Relaxed structures: Fm-3m Ag(100) on P-3m1 SrZn2P2(10-11)

8 cells of Ag(100) on 2 of SrZn2P2(10-11), with [001] along [1-210]; the film is strained by −0.4% and −3.2% in the plane and +2.5% along its normal. The learned potential PET-MAD placed the film on the substrate, for up to three pairs of terminations. DFT then relaxed up to 6 Å on each side of the interface, with the rest of the substrate held and the rest of the film rigid, and the same atoms of each slab alone.

The interface (Ag48P28Sr14Zn28), relaxed in r2SCAN+rVV10:
118
Lattice="4.0681 0 0 0 15.8147 0 0 0 46.08" pbc="T T F"
Zn 4.067 2.962 6.798
Zn 2.033 10.869 6.798
P 2.033 4.123 6.979
P 4.067 12.03 6.979
Sr 4.064 6.363 7.129
Sr 2.03 14.27 7.129
P 4.064 0.695 7.342
P 2.03 8.602 7.342
Zn 2.031 1.736 8.225
Zn 4.065 9.643 8.225
Zn 2.035 4.534 9.41
Zn 0.001 12.442 9.41
P 4.067 5.69 10.131
P 2.033 13.597 10.131
Sr 4.065 0.041 10.352
Sr 2.031 7.949 10.352
P 2.031 2.311 10.56
P 4.066 10.218 10.56
Zn 0 3.449 11.269
Zn 2.034 11.357 11.269
Zn 0 6.146 12.551
Zn 2.034 14.053 12.551
P 2.034 7.266 13.305
P 0 15.174 13.305
Sr 2.034 1.629 13.487
Sr 0 9.536 13.487
P 0 3.899 13.669
P 2.034 11.806 13.669
Zn 2.034 5.019 14.424
Zn 0 12.927 14.424
Zn 2.034 7.715 15.705
Zn 0 15.623 15.705
P 2.034 0.928 16.459
P 0 8.836 16.459
Sr 0 3.198 16.641
Sr 2.034 11.106 16.641
P 2.034 5.468 16.823
P 0 13.376 16.823
Zn 0 6.589 17.578
Zn 2.034 14.496 17.578
Zn 2.034 1.378 18.859
Zn 0 9.285 18.859
P 0 2.498 19.613
P 2.034 10.405 19.613
Sr 2.034 4.768 19.795
Sr 0 12.675 19.795
P 0 7.038 19.977
P 2.034 14.945 19.977
Zn 0 0.251 20.732
Zn 2.034 8.158 20.732
Zn 0.014 2.95 22.007
Zn 2.026 10.857 22.006
P 4.053 11.984 22.748
P 2.056 4.077 22.751
Sr 0.015 6.343 22.956
Sr 2.023 14.248 22.953
P 0.001 0.696 23.117
P 2.036 8.605 23.121
Zn 2.036 1.823 23.814
Zn 0.002 9.737 23.821
Zn 2.083 4.606 25.129
Zn 4.027 12.507 25.126
P 0.067 5.701 25.985
P 1.978 13.606 25.972
Sr 0.023 0.056 26.113
Sr 2.017 7.97 26.116
P 2.105 2.292 26.212
P 4.004 10.207 26.224
Zn 0.104 3.429 26.699
Zn 1.934 11.347 26.729
Ag 1.194 13.671 28.646
Ag 0.966 5.755 28.661
Ag 1.093 1.81 28.829
Ag 1.067 9.713 28.853
Ag 3.044 3.81 28.992
Ag 3.089 7.717 29.015
Ag 3.188 11.716 28.97
Ag 3.141 15.631 29.03
Ag 1.061 7.716 30.946
Ag 1.12 11.717 30.943
Ag 1.101 15.624 30.948
Ag 3.119 1.818 30.993
Ag 1.043 3.806 30.953
Ag 3.067 5.752 30.988
Ag 3.111 9.725 30.99
Ag 3.163 13.654 30.979
Ag 1.084 1.805 33.058
Ag 3.106 3.784 33.08
Ag 1.064 5.765 33.067
Ag 3.112 7.738 33.066
Ag 1.079 9.716 33.056
Ag 3.126 11.691 33.077
Ag 1.099 13.669 33.064
Ag 3.12 15.641 33.065
Ag 3.116 1.807 35.179
Ag 1.082 3.784 35.179
Ag 3.116 5.761 35.179
Ag 1.082 7.738 35.179
Ag 3.116 9.715 35.179
Ag 1.082 11.691 35.179
Ag 3.116 13.668 35.179
Ag 1.082 15.645 35.179
Ag 1.078 1.803 37.277
Ag 3.112 3.78 37.277
Ag 1.078 5.757 37.277
Ag 3.112 7.734 37.277
Ag 1.078 9.71 37.277
Ag 3.112 11.687 37.277
Ag 1.078 13.664 37.277
Ag 3.112 15.641 37.277
Ag 3.112 1.804 39.339
Ag 1.078 3.781 39.339
Ag 3.112 5.758 39.339
Ag 1.078 7.734 39.339
Ag 3.112 9.711 39.339
Ag 1.078 11.688 39.339
Ag 3.112 13.665 39.339
Ag 1.078 15.642 39.339

The strained slab of Fm-3m Ag(100) alone (Ag48), relaxed in r2SCAN+rVV10:
48
Lattice="4.0681 0 0 0 15.8147 0 0 0 24" pbc="T T F"
Ag 1.083 1.806 6.793
Ag 3.117 3.783 6.793
Ag 1.083 5.76 6.793
Ag 3.117 7.737 6.793
Ag 1.083 9.713 6.793
Ag 3.117 11.69 6.793
Ag 1.083 13.667 6.793
Ag 3.117 15.644 6.793
Ag 3.117 1.806 8.856
Ag 1.083 3.782 8.856
Ag 3.117 5.759 8.856
Ag 1.083 7.736 8.856
Ag 3.117 9.713 8.856
Ag 1.083 11.69 8.856
Ag 3.117 13.666 8.856
Ag 1.083 15.643 8.856
Ag 1.085 1.806 10.953
Ag 3.119 3.783 10.953
Ag 1.085 5.76 10.953
Ag 3.119 7.736 10.953
Ag 1.085 9.713 10.953
Ag 3.119 11.69 10.953
Ag 1.085 13.667 10.953
Ag 3.119 15.644 10.953
Ag 3.12 1.807 13.047
Ag 1.086 3.783 13.047
Ag 3.12 5.76 13.047
Ag 1.086 7.737 13.047
Ag 3.12 9.714 13.047
Ag 1.086 11.691 13.047
Ag 3.12 13.668 13.047
Ag 1.086 15.645 13.047
Ag 1.081 1.802 15.145
Ag 3.115 3.779 15.145
Ag 1.081 5.756 15.145
Ag 3.115 7.733 15.145
Ag 1.081 9.71 15.145
Ag 3.115 11.687 15.145
Ag 1.081 13.664 15.145
Ag 3.115 15.64 15.145
Ag 3.115 1.803 17.207
Ag 1.081 3.78 17.207
Ag 3.115 5.757 17.207
Ag 1.081 7.734 17.207
Ag 3.115 9.711 17.207
Ag 1.081 11.687 17.207
Ag 3.115 13.664 17.207
Ag 1.081 15.641 17.207
